Relaxed point defects in BaO (P63/mmc)

Each is one defect in a periodic cell, named by the atoms that it adds and removes. Nearby atoms may have rearranged, and its site needn't be the most stable one. Unless it was free, the lattice is the bulk crystal's, which may come from another functional.

One interstitial As atom (AsBa24O24, charge -3), relaxed in r2SCAN:
49
Lattice="7.5737 0 -6.6163 -3.7868 6.559 -6.6163 3.7868 6.559 6.6163" pbc="T T T"
O 0.255 6.461 -9.899
O 3.825 6.529 -9.85
O 5.658 9.851 -9.831
Ba 3.795 4.406 -8.249
Ba 5.69 7.664 -8.239
Ba 1.822 7.609 -8.129
O 5.698 3.355 -6.611
O 3.948 6.575 -6.558
O 7.507 6.673 -6.557
O 1.928 9.793 -6.604
O 2.089 3.169 -6.504
O 5.621 9.714 -6.538
O 0.549 6.124 -6.423
Ba 4.059 2.108 -5.177
Ba 7.587 2.141 -4.895
Ba 2.152 5.429 -4.855
Ba 5.719 5.486 -4.894
Ba 3.786 8.707 -4.894
Ba -0.054 8.77 -4.921
Ba 7.533 8.757 -4.897
Ba -1.804 5.478 -4.845
Ba 5.564 11.825 -4.832
O 5.647 3.299 -3.292
O 9.443 9.816 -3.288
O 1.926 9.853 -3.286
O 1.837 3.564 -3.248
O 0.023 6.576 -3.222
O 7.453 6.566 -3.2
O 3.866 6.657 -3.21
O 5.728 9.722 -3.185
Ba 1.916 1.122 -3.076
Ba 1.856 7.667 -1.664
Ba 3.738 4.311 -1.612
Ba 7.59 4.348 -1.63
Ba 5.675 7.65 -1.576
Ba 9.551 7.661 -1.647
Ba 3.737 11.031 -1.602
Ba 0.092 4.326 -1.491
Ba -0.003 11.072 -1.495
As 1.858 1.02 -0.429
O 1.823 9.822 0.021
O 7.377 6.419 0.093
O 3.752 6.756 0.064
O 2.057 3.898 0.229
O 10.644 6.392 0.184
Ba 5.517 5.275 1.478
Ba 3.694 8.951 1.457
Ba 1.795 5.676 1.758
O 3.59 6.43 3.302

One interstitial As atom (AsBa24O24, charge -1), loosely relaxed in r2SCAN:
49
Lattice="7.5737 0 -6.6163 -3.7868 6.559 -6.6163 3.7868 6.559 6.6163" pbc="T T T"
O 0.125 6.611 -9.9
O 3.822 6.612 -9.847
Ba 3.806 4.47 -8.232
Ba 5.738 7.582 -8.221
Ba 2.007 7.73 -8.219
O 1.953 3.37 -6.6
O 5.68 3.463 -6.577
O 0.115 6.645 -6.586
O 3.807 6.559 -6.579
O 1.977 9.868 -6.571
O 5.728 9.524 -6.537
Ba 3.88 2.27 -4.996
Ba 0.077 8.757 -4.99
Ba 7.65 8.785 -4.978
Ba 1.97 5.516 -4.92
Ba 5.735 5.538 -4.901
Ba 3.852 8.723 -4.918
Ba 7.61 2.402 -4.75
Ba -1.668 5.448 -4.786
Ba 5.606 11.958 -4.817
O -1.742 3.42 -3.311
O 2.009 3.412 -3.323
O 3.834 6.555 -3.285
O 7.556 6.597 -3.304
O -1.827 9.8 -3.274
O 2.095 9.831 -3.317
O 5.756 3.371 -3.239
O 0.124 6.622 -3.239
O 5.775 9.862 -3.247
Ba 2.154 1.271 -1.839
Ba 9.255 7.919 -1.762
Ba 0.137 10.62 -1.749
Ba 3.907 4.44 -1.605
Ba 1.992 7.62 -1.612
Ba 5.643 7.724 -1.633
Ba 3.816 10.996 -1.561
Ba 0.12 4.37 -1.521
Ba 7.743 4.489 -1.49
O 9.907 5.727 -0.761
O 3.803 6.562 0.003
O 2.043 9.753 0.041
O 2.037 3.363 0.055
O 0.115 6.558 0.054
O 7.313 6.753 0.082
Ba 5.71 5.494 1.695
Ba 3.901 8.776 1.678
Ba 1.994 5.522 1.77
O 3.924 6.662 3.197
As 3.826 6.59 6.511

One interstitial As atom (AsBa24O24, charge +1), loosely relaxed in r2SCAN:
49
Lattice="7.5737 0 -6.6163 -3.7868 6.559 -6.6163 3.7868 6.559 6.6163" pbc="T T T"
As 4.373 6.28 -11.575
O 3.39 6.839 -10.151
Ba 3.788 4.407 -8.36
Ba 1.826 7.74 -8.264
Ba 5.736 7.689 -8.334
O 3.848 6.631 -6.796
O 0.161 6.569 -6.67
O 5.625 9.792 -6.662
O 1.904 3.338 -6.599
O 5.556 3.434 -6.647
O 7.166 0.283 -6.375
Ba 3.803 2.201 -4.96
Ba -0.798 4.839 -4.965
Ba 2.252 5.499 -5.01
Ba 5.728 5.619 -4.989
Ba 3.759 8.747 -4.996
Ba 7.615 8.875 -4.998
Ba 5.314 11.919 -4.972
Ba 7.49 2.622 -4.95
Ba -0.076 8.663 -4.931
O 1.857 3.263 -3.326
O 5.612 3.441 -3.306
O 0.188 6.542 -3.262
O 3.885 6.625 -3.34
O 7.592 6.61 -3.32
O 1.846 9.82 -3.295
O 5.623 9.843 -3.307
Ba 7.529 4.425 -1.652
Ba 1.945 7.641 -1.653
Ba 5.682 7.673 -1.667
Ba 9.376 7.693 -1.664
Ba 3.799 10.921 -1.72
Ba 1.892 1.105 -1.559
Ba 0.031 4.4 -1.595
Ba 3.78 4.402 -1.643
Ba 0.019 10.899 -1.595
O 5.653 3.268 0.003
O 1.885 3.361 -0.001
O 3.823 6.475 0.028
O 0.016 6.618 -0.002
O 7.436 6.557 0.001
O 2.009 9.705 -0.041
Ba 5.603 5.367 1.68
Ba 1.913 5.526 1.686
Ba 3.962 8.434 1.702
O 7.408 6.606 3.334
O 1.935 3.385 3.357
O 1.962 9.724 3.361
O 3.794 6.507 3.494

One interstitial As atom (AsBa24O24, charge +3), loosely relaxed in r2SCAN:
49
Lattice="7.5737 0 -6.6163 -3.7868 6.559 -6.6163 3.7868 6.559 6.6163" pbc="T T T"
O 5.659 3.29 -9.883
O 3.808 6.36 -9.833
Ba 3.788 4.316 -8.332
Ba 1.879 7.576 -8.094
Ba 5.714 7.612 -8.089
O -0.005 6.516 -6.708
O 3.816 6.513 -6.578
O 1.872 9.772 -6.584
O 5.666 9.825 -6.585
O 7.572 0.525 -6.358
O 6.173 2.958 -6.36
Ba 3.859 2.108 -5.052
Ba -1.89 5.5 -5.053
Ba 1.956 5.41 -5.017
Ba 7.551 8.766 -5.023
Ba 5.686 5.398 -4.927
Ba -0.027 8.716 -4.933
Ba 3.79 8.709 -4.891
Ba 5.703 11.999 -4.932
Ba 7.571 2.146 -4.11
O 7.479 6.465 -3.465
O -0.003 6.633 -3.466
O 3.889 13.033 -3.467
O 1.942 3.227 -3.266
O 3.774 6.481 -3.287
O 1.862 9.828 -3.287
O 5.72 9.809 -3.283
O 5.53 3.3 -3.209
O -1.771 9.898 -3.208
Ba 2.124 0.901 -2.026
Ba 0.005 4.606 -2.026
Ba 9.23 7.486 -2.022
Ba 3.758 4.346 -1.717
Ba 5.626 7.601 -1.65
Ba 1.912 7.663 -1.653
Ba 0.021 10.907 -1.717
Ba 3.813 10.853 -1.654
Ba 7.546 4.368 -1.476
As 0.001 2.145 -0.467
O 0.008 6.52 -0.092
O 7.575 6.529 -0.091
O 3.732 6.503 0.031
O 5.718 9.757 0.025
O 1.909 9.853 0.027
O 1.404 2.953 0.258
Ba 1.825 5.388 1.567
Ba 5.643 5.374 1.592
Ba 3.786 8.707 1.62
O 3.754 6.476 3.348

One interstitial As atom (AsBa24O24, charge -2, atomic moments summing to 0.5 μB), loosely relaxed in r2SCAN:
49
Lattice="7.5737 0 -6.6163 -3.7868 6.559 -6.6163 3.7868 6.559 6.6163" pbc="T T T"
O 0.095 6.594 -9.888
O 3.786 6.583 -9.798
Ba 3.812 4.462 -8.262
Ba 5.734 7.585 -8.274
Ba 2.006 7.735 -8.255
O 1.958 3.358 -6.595
O 5.667 3.486 -6.575
O 0.224 6.586 -6.608
O 3.834 6.555 -6.571
O 1.97 9.867 -6.568
O 5.719 9.491 -6.541
Ba 3.879 2.25 -4.976
Ba 0.032 8.734 -5.014
Ba 7.644 8.785 -4.985
Ba -1.62 5.433 -4.862
Ba 2.001 5.504 -4.931
Ba 5.738 5.548 -4.914
Ba 3.841 8.709 -4.939
Ba 7.64 2.46 -4.816
Ba 5.591 11.954 -4.848
O -1.776 3.396 -3.292
O 2 3.407 -3.305
O 3.838 6.568 -3.278
O 7.548 6.604 -3.303
O -1.807 9.822 -3.264
O 2.075 9.815 -3.326
O 5.766 9.837 -3.252
O 5.702 3.357 -3.243
O 0.146 6.609 -3.243
Ba 2.141 1.262 -1.755
Ba 9.265 7.892 -1.702
Ba 0.139 10.663 -1.711
Ba 3.914 4.451 -1.605
Ba 1.983 7.633 -1.622
Ba 5.645 7.718 -1.62
Ba 3.828 10.977 -1.586
Ba 0.109 4.383 -1.543
Ba 7.743 4.491 -1.503
O 9.866 5.697 -0.773
As 0.075 0.074 0.001
O 2.05 3.489 0.043
O 0.116 6.562 0.049
O 3.799 6.591 0.013
O 2.061 9.74 0.035
O 7.284 6.746 0.094
Ba 5.701 5.488 1.701
Ba 3.905 8.779 1.691
Ba 1.994 5.547 1.784
O 3.946 6.674 3.201

One interstitial As atom (AsBa24O24, atomic moments summing to 0.6 μB), loosely relaxed in r2SCAN:
49
Lattice="7.5737 0 -6.6163 -3.7868 6.559 -6.6163 3.7868 6.559 6.6163" pbc="T T T"
O 3.827 6.597 -10.035
O 0.136 6.61 -9.902
Ba 3.798 4.467 -8.228
Ba 5.731 7.579 -8.218
Ba 2.018 7.739 -8.211
O 1.948 3.362 -6.594
O 5.661 3.444 -6.595
O 3.807 6.564 -6.64
O 0.122 6.651 -6.601
O 5.727 9.54 -6.553
O 1.971 9.867 -6.571
Ba 3.884 2.265 -5.014
Ba 0.077 8.752 -4.996
Ba 7.635 8.778 -4.986
Ba 1.986 5.521 -4.917
Ba 5.725 5.538 -4.906
Ba 3.848 8.717 -4.918
Ba -1.648 5.437 -4.771
Ba 5.608 11.956 -4.768
Ba 7.609 2.433 -4.739
O -1.748 3.409 -3.308
O 2.036 3.404 -3.321
O 3.839 6.56 -3.277
O 7.551 6.593 -3.312
O -1.837 9.812 -3.278
O 2.083 9.824 -3.317
O 5.76 3.384 -3.231
O 0.123 6.6 -3.243
O 5.754 9.869 -3.246
Ba 2.206 1.295 -1.856
Ba 9.196 7.922 -1.784
Ba 0.122 10.574 -1.765
Ba 3.909 4.457 -1.591
Ba 1.992 7.609 -1.609
Ba 5.641 7.719 -1.617
Ba 3.806 10.988 -1.55
Ba 0.118 4.367 -1.519
Ba 7.732 4.488 -1.475
O 9.966 5.759 -0.719
O 0.102 6.557 0.048
O 2.029 9.76 0.049
O 2.024 3.363 0.064
O 3.8 6.577 0.071
O 7.324 6.714 0.087
Ba 5.704 5.489 1.707
Ba 3.895 8.77 1.689
Ba 1.982 5.525 1.755
O 3.945 6.681 3.38
As 3.867 6.622 6.416

One interstitial As atom (AsBa24O24, charge +2, atomic moments summing to 0.6 μB), loosely relaxed in r2SCAN:
49
Lattice="7.5737 0 -6.6163 -3.7868 6.559 -6.6163 3.7868 6.559 6.6163" pbc="T T T"
As 4.435 6.221 -11.581
O 3.496 6.751 -10.195
Ba 3.778 4.382 -8.311
Ba 5.739 7.706 -8.283
Ba 1.836 7.728 -8.24
O 3.853 6.625 -6.795
O 0.079 6.604 -6.669
O 1.86 3.366 -6.578
O 5.578 3.406 -6.629
O 1.86 9.815 -6.619
O 5.632 9.843 -6.644
O 7.283 0.196 -6.347
Ba 3.775 2.214 -4.961
Ba -0.655 4.769 -4.963
Ba 2.297 5.536 -4.99
Ba 5.754 5.619 -4.971
Ba 3.766 8.76 -4.987
Ba 7.608 8.868 -4.978
Ba 5.28 11.931 -4.981
Ba 7.471 2.625 -4.943
Ba -0.07 8.684 -4.946
O 1.819 3.299 -3.347
O 5.617 3.412 -3.307
O 9.463 3.356 -3.277
O 0.116 6.587 -3.274
O 3.909 6.626 -3.329
O 7.598 6.63 -3.304
O 1.852 9.815 -3.309
O 9.481 9.778 -3.259
O 5.619 9.89 -3.31
Ba 7.527 4.422 -1.653
Ba 1.945 7.645 -1.654
Ba 5.674 7.698 -1.663
Ba 9.393 7.701 -1.684
Ba 3.774 10.926 -1.719
Ba 1.901 1.129 -1.615
Ba 0.014 4.417 -1.589
Ba 3.763 4.39 -1.643
Ba 0.005 10.887 -1.639
O 1.839 3.34 0.004
O 3.816 6.452 0.021
O 0.02 6.633 0.002
O 7.452 6.579 0
O 1.948 9.75 -0.031
Ba 5.61 5.358 1.664
Ba 1.891 5.51 1.68
Ba 3.952 8.388 1.682
O 7.437 6.612 3.321
O 3.786 6.503 3.489
